Relaxed crystal structures

Sr2CoUO6 (P21/c), relaxed in r2SCAN+U:
{"group": "P2_1/c", "cell": {"a": 5.793, "b": 5.839, "c": 10.008, "beta": 125.15}, "sites": [["Sr", "4e", 0.2402, 0.0365, 0.7486], ["Co", "2a", 0, 0, 0], ["U", "2d", 0.5, 0, 0.5], ["O", "4e", 0.1773, 0.2111, 0.4618], ["O", "4e", 0.2476, 0.7164, 0.4578], ["O", "4e", 0.3285, 0.0203, 0.252]]}

Ca2CoTeO6 (P21/c), relaxed in r2SCAN+U:
{"group": "P2_1/n", "cell": {"a": 5.44, "b": 5.606, "c": 7.736, "beta": 90.35}, "sites": [["Ca", "4e", 0.4864, 0.0523, 0.2506], ["Co", "2a", 0, 0, 0], ["Te", "2d", 0, 0, 0.5], ["O", "4e", 0.2126, 0.3089, 0.0462], ["O", "4e", 0.313, 0.7838, 0.0523], ["O", "4e", 0.9047, 0.9673, 0.2605]]}

La2CoIrO6 (P21/c), relaxed in r2SCAN+U:
{"group": "P2_1/n", "cell": {"a": 5.502, "b": 5.816, "c": 7.865, "beta": 90.81}, "sites": [["La", "4e", 0.4835, 0.0555, 0.2525], ["Co", "2a", 0, 0, 0], ["Ir", "2d", 0, 0, 0.5], ["O", "4e", 0.2042, 0.2976, 0.0484], ["O", "4e", 0.3101, 0.7926, 0.0424], ["O", "4e", 0.9165, 0.9767, 0.2531]]}

CoMn(SeO3)2 (P21/c), relaxed in r2SCAN+U:
{"group": "P2_1/c", "cell": {"a": 7.764, "b": 5.086, "c": 6.031, "beta": 89.5}, "sites": [["Se", "4e", 0.2411, 0.4823, 0.9761], ["Co", "2a", 0, 0, 0], ["Mn", "2b", 0.5, 0, 0], ["O", "4e", 0.2423, 0.8157, 0.9278], ["O", "4e", 0.0745, 0.1365, 0.3156], ["O", "4e", 0.4137, 0.1297, 0.3207]]}

CoMn2O5(OH) (Pmn21), relaxed in r2SCAN+U:
{"group": "Pmn2_1", "cell": {"a": 8.611, "b": 4.247, "c": 4.555}, "sites": [["Co", "2a", 0, 0.2445, 0], ["Mn", "4b", 0.3259, 0.2463, 0.0141], ["O", "2a", 0, 0.4975, 0.3539], ["O", "2a", 0, -0.0119, 0.66], ["O", "4b", 0.3329, 0.5251, 0.3374], ["O", "4b", 0.3334, 0.9836, 0.6716], ["H", "2a", 0, 0.3024, 0.484]]}

CuCo(SeO3)2 (P21/c), relaxed in r2SCAN+U:
{"group": "P2_1/c", "cell": {"a": 7.481, "b": 5.154, "c": 5.952, "beta": 89.23}, "sites": [["Se", "4e", 0.254, 0.491, 0.9668], ["Co", "2a", 0, 0, 0], ["Cu", "2b", 0.5, 0, 0], ["O", "4e", 0.2492, 0.8249, 0.9303], ["O", "4e", 0.0776, 0.128, 0.3129], ["O", "4e", 0.4284, 0.1047, 0.2969]]}

NiCo(SeO3)2 (P21/c), relaxed in r2SCAN:
{"group": "P2_1/c", "cell": {"a": 7.535, "b": 4.968, "c": 5.913, "beta": 89.87}, "sites": [["Se", "4e", 0.2519, 0.4805, 0.9785], ["Co", "2a", 0, 0, 0], ["Ni", "2b", 0.5, 0, 0], ["O", "4e", 0.2524, 0.8241, 0.9315], ["O", "4e", 0.0764, 0.1349, 0.3155], ["O", "4e", 0.4265, 0.1405, 0.3161]]}

Bi2CoFeO6 (P1), relaxed in r2SCAN+U:
{"group": "P1", "cell": {"a": 5.55, "b": 5.582, "c": 7.817, "alpha": 89.39, "beta": 89.94, "gamma": 89.8}, "sites": [["Bi", "1a", 0, 0, 0], ["Bi", "1a", 0.0006, 0.0003, 0.4904], ["Bi", "1a", 0.4898, 0.5048, 0.4936], ["Bi", "1a", 0.4955, 0.4905, 0.0011], ["Co", "1a", 0.4992, 0.0663, 0.2841], ["Co", "1a", 0.994, 0.5527, 0.2733], ["Fe", "1a", 0.4993, 0.045, 0.7734], ["Fe", "1a", 0.9965, 0.5497, 0.7709], ["O", "1a", 0.0571, 0.5872, 0.0429], ["O", "1a", 0.2089, 0.851, 0.7694], ["O", "1a", 0.2305, 0.2881, 0.3321], ["O", "1a", 0.2805, 0.7998, 0.3294], ["O", "1a", 0.2885, 0.3532, 0.7664], ["O", "1a", 0.4303, 0.0946, 0.0422], ["O", "1a", 0.566, 0.0889, 0.528], ["O", "1a", 0.6897, 0.3601, 0.2635], ["O", "1a", 0.7359, 0.7965, 0.8278], ["O", "1a", 0.7662, 0.2966, 0.8312], ["O", "1a", 0.791, 0.875, 0.2623], ["O", "1a", 0.9412, 0.5876, 0.5238]]}

CoMn(CO3)2 (P21/c), relaxed in r2SCAN:
{"group": "P2_1/c", "cell": {"a": 7.452, "b": 4.709, "c": 5.74, "beta": 104.65}, "sites": [["C", "4e", 0.2424, 0.5007, 0.9989], ["Co", "2a", 0, 0, 0], ["Mn", "2b", 0.5, 0, 0], ["O", "4e", 0.1083, 0.1373, 0.3599], ["O", "4e", 0.2414, 0.7737, 1.0061], ["O", "4e", 0.3808, 0.3658, 0.1321]]}

CuCo(CO3)2 (P21/c), relaxed in r2SCAN:
{"group": "P2_1/c", "cell": {"a": 7.305, "b": 4.72, "c": 5.585, "beta": 105.74}, "sites": [["C", "4e", 0.2484, 0.5109, 0.012], ["Co", "2a", 0, 0, 0], ["Cu", "2b", 0.5, 0, 0], ["O", "4e", 0.1124, 0.1308, 0.3668], ["O", "4e", 0.2476, 0.7834, 0.0061], ["O", "4e", 0.3853, 0.3762, 0.1608]]}

La2CoMnO6 (P21/m), relaxed in r2SCAN:
{"group": "P2_1/m", "cell": {"a": 5.482, "b": 7.748, "c": 5.45, "beta": 89.91}, "sites": [["La", "2e", 0.4994, 0.25, 0.0188], ["La", "2e", 0.0069, 0.25, 0.5255], ["Co", "2a", 0, 0, 0], ["Mn", "2d", 0.5, 0, 0.5], ["O", "2e", 0.9356, 0.25, 0.993], ["O", "2e", 0.562, 0.25, 0.4961], ["O", "4f", 0.2323, 0.0335, 0.2793], ["O", "4f", 0.2803, 0.0327, 0.769]]}

Nd2CoMnO6 (P21/m), relaxed in r2SCAN+U:
{"group": "P2_1/m", "cell": {"a": 5.444, "b": 7.663, "c": 5.575, "beta": 89.62}, "sites": [["Nd", "2e", 0.4917, 0.25, 0.0477], ["Nd", "2e", 0.0145, 0.25, 0.5568], ["Co", "2a", 0, 0, 0], ["Mn", "2d", 0.5, 0, 0.5], ["O", "2e", 0.9191, 0.25, 0.9809], ["O", "2e", 0.5842, 0.25, 0.4802], ["O", "4f", 0.2211, 0.043, 0.3014], ["O", "4f", 0.3031, 0.0437, 0.7803]]}
